Relaxed structures: Zr4CuC2N

Films of Zr4CuC2N with (11-20) faces were cut to different thicknesses. Each has the bulk's composition, and bare surfaces. Indices refer to the conventional cell of the ordered crystal (R-3m). The in-plane lattice was held at the bulk's, and all atoms relaxed.

The (11-20) surface of Zr4CuC2N (R-3m), 4.9 Å film, relaxed in r2SCAN:
24
Lattice="12.0682 0.0125 0 -0.9179 5.6724 0 0 0 16.2978" pbc="T T F"
Cu -0.459 2.836 6.434
Zr 9.94 0.307 6.539
Zr 1.211 5.378 6.539
N 6.034 0.006 6.64
C 2.945 1.642 6.576
Zr 7.053 1.938 6.647
Zr 4.097 3.746 6.647
C 8.205 4.043 6.576
Cu 0 0 8.149
Zr 4.547 0.86 8.149
C 8.574 1.213 8.149
Zr 1.601 2.395 8.149
N 5.575 2.842 8.149
Zr 9.549 3.29 8.149
C 2.576 4.472 8.149
Zr 6.603 4.825 8.149
N 6.034 0.006 9.658
C 2.945 1.642 9.722
Zr 7.053 1.938 9.651
Zr 4.097 3.746 9.651
C 8.205 4.043 9.722
Zr 9.94 0.307 9.759
Zr 1.211 5.378 9.759
Cu -0.459 2.836 9.864

The (11-20) surface of Zr4CuC2N (R-3m), 4.9 Å film, relaxed in PBEsol:
24
Lattice="11.9205 0.0002 0 -0.9124 5.6384 0 0 0 16.2978" pbc="T T F"
Cu -0.456 2.819 6.464
N 5.96 0 6.638
Zr 9.808 0.328 6.554
C 2.909 1.611 6.578
C 8.1 4.027 6.578
Zr 1.2 5.31 6.554
Zr 6.949 1.938 6.652
Zr 4.059 3.7 6.652
Cu 0 0 8.149
Zr 4.498 0.836 8.149
C 8.449 1.218 8.149
Zr 1.59 2.363 8.149
N 5.504 2.819 8.149
Zr 9.419 3.276 8.149
C 2.559 4.421 8.149
Zr 6.51 4.803 8.149
Zr 6.949 1.938 9.645
Zr 4.059 3.7 9.645
N 5.96 0 9.66
Zr 9.808 0.328 9.743
C 2.909 1.611 9.72
C 8.1 4.027 9.72
Zr 1.2 5.31 9.743
Cu -0.456 2.819 9.833

The (11-20) surface of Zr4CuC2N (R-3m), 6.6 Å film, relaxed in r2SCAN:
32
Lattice="12.0682 0.0125 0 -0.9179 5.6724 0 0 0 17.9467" pbc="T T F"
Zr 9.94 0.313 6.439
Zr 1.21 5.372 6.439
Cu -0.459 2.836 6.451
C 2.981 1.629 6.619
C 8.169 4.056 6.619
Zr 7.098 1.949 6.693
Zr 4.053 3.736 6.693
N 6.034 0.006 6.759
Cu 0 0 7.81
N 5.575 2.842 7.976
Zr 4.48 0.854 8.078
C 8.619 1.252 8.064
Zr 1.549 2.344 8.143
Zr 9.601 3.34 8.143
C 2.531 4.432 8.064
Zr 6.671 4.831 8.078
Zr 10.06 0.504 9.804
Zr 1.09 5.181 9.804
C 2.99 1.596 9.882
Zr 7.13 1.994 9.869
Zr 4.021 3.691 9.869
C 8.16 4.089 9.882
N 6.034 0.006 9.971
Cu -0.459 2.836 10.137
N 5.575 2.842 11.188
Zr 4.511 0.9 11.254
C 8.628 1.219 11.327
C 2.522 4.466 11.327
Zr 6.639 4.785 11.254
Cu 0 0 11.495
Zr 1.669 2.535 11.508
Zr 9.481 3.149 11.508

The (11-20) surface of Zr4CuC2N (R-3m), 6.6 Å film, relaxed in PBEsol:
32
Lattice="11.9205 0.0002 0 -0.9124 5.6384 0 0 0 17.9467" pbc="T T F"
Zr 9.813 0.318 6.47
Cu -0.456 2.819 6.467
Zr 1.195 5.32 6.47
C 2.942 1.61 6.626
C 8.067 4.029 6.626
N 5.96 0 6.741
Zr 6.993 1.932 6.712
Zr 4.015 3.706 6.712
Cu 0 0 7.851
N 5.504 2.819 8.016
Zr 4.436 0.836 8.107
C 8.519 1.241 8.081
Zr 1.537 2.323 8.15
Zr 9.471 3.315 8.15
C 2.489 4.398 8.081
Zr 6.572 4.803 8.107
Zr 9.927 0.496 9.797
Zr 7.028 1.984 9.84
Zr 3.98 3.655 9.84
Zr 1.081 5.143 9.797
N 5.96 0 9.931
C 2.945 1.579 9.866
C 8.063 4.06 9.866
Cu -0.456 2.819 10.095
Zr 4.472 0.887 11.234
N 5.504 2.819 11.206
Zr 6.536 4.752 11.234
C 8.523 1.21 11.321
C 2.485 4.429 11.321
Cu 0 0 11.48
Zr 1.651 2.501 11.477
Zr 9.357 3.137 11.477

The (11-20) surface of Zr4CuC2N (R-3m), 8.2 Å film, relaxed in r2SCAN:
40
Lattice="12.0682 0.0125 0 -0.9179 5.6724 0 0 0 19.5956" pbc="T T F"
Zr 9.897 0.356 6.464
Zr 1.254 5.329 6.464
C 3.04 1.591 6.59
Cu -0.459 2.836 6.557
C 8.111 4.094 6.59
N 6.034 0.006 6.715
Zr 7.052 1.978 6.677
Zr 4.098 3.707 6.677
Cu 0 0 7.839
Zr 4.539 0.808 8.148
C 8.58 1.286 8.074
Zr 1.625 2.285 8.115
N 5.575 2.842 8.052
Zr 9.525 3.4 8.115
C 2.571 4.399 8.074
Zr 6.612 4.877 8.148
N 6.034 0.006 9.798
Zr 10.012 0.546 9.798
C 2.991 1.536 9.798
Zr 7.105 2.043 9.798
Cu -0.459 2.836 9.798
Zr 4.045 3.642 9.798
C 8.159 4.148 9.798
Zr 1.139 5.139 9.798
Zr 4.539 0.808 11.448
Zr 6.612 4.877 11.448
C 8.58 1.286 11.521
Zr 1.625 2.285 11.48
N 5.575 2.842 11.543
Zr 9.525 3.4 11.48
C 2.571 4.399 11.521
Cu 0 0 11.756
N 6.034 0.006 12.88
Zr 7.052 1.978 12.919
Zr 4.098 3.707 12.919
C 3.04 1.591 13.005
Cu -0.459 2.836 13.038
C 8.111 4.094 13.005
Zr 9.897 0.356 13.132
Zr 1.254 5.329 13.132

The (11-20) surface of Zr4CuC2N (R-3m), 8.2 Å film, relaxed in PBEsol:
40
Lattice="11.9205 0.0002 0 -0.9124 5.6384 0 0 0 19.5956" pbc="T T F"
Zr 9.774 0.366 6.5
Zr 1.234 5.273 6.5
C 2.994 1.569 6.608
Cu -0.456 2.819 6.572
C 8.014 4.07 6.608
N 5.96 0 6.718
Zr 6.955 1.961 6.697
Zr 4.053 3.678 6.697
Cu 0 0 7.89
C 8.474 1.278 8.098
Zr 1.606 2.267 8.127
N 5.504 2.819 8.074
Zr 9.402 3.371 8.127
C 2.534 4.361 8.098
Zr 4.49 0.795 8.164
Zr 6.518 4.844 8.164
N 5.96 0 9.798
Zr 9.883 0.533 9.798
C 2.947 1.52 9.798
Zr 7.003 2.029 9.798
Cu -0.456 2.819 9.798
Zr 4.005 3.61 9.798
C 8.061 4.118 9.798
Zr 1.125 5.106 9.798
Zr 4.49 0.795 11.432
Zr 6.518 4.844 11.432
C 8.474 1.278 11.498
Zr 1.606 2.267 11.469
N 5.504 2.819 11.521
Zr 9.402 3.371 11.469
C 2.534 4.361 11.498
Cu 0 0 11.705
N 5.96 0 12.878
Zr 6.955 1.961 12.899
Zr 4.053 3.678 12.899
C 2.994 1.569 12.988
Cu -0.456 2.819 13.024
C 8.014 4.07 12.988
Zr 9.774 0.366 13.096
Zr 1.234 5.273 13.096
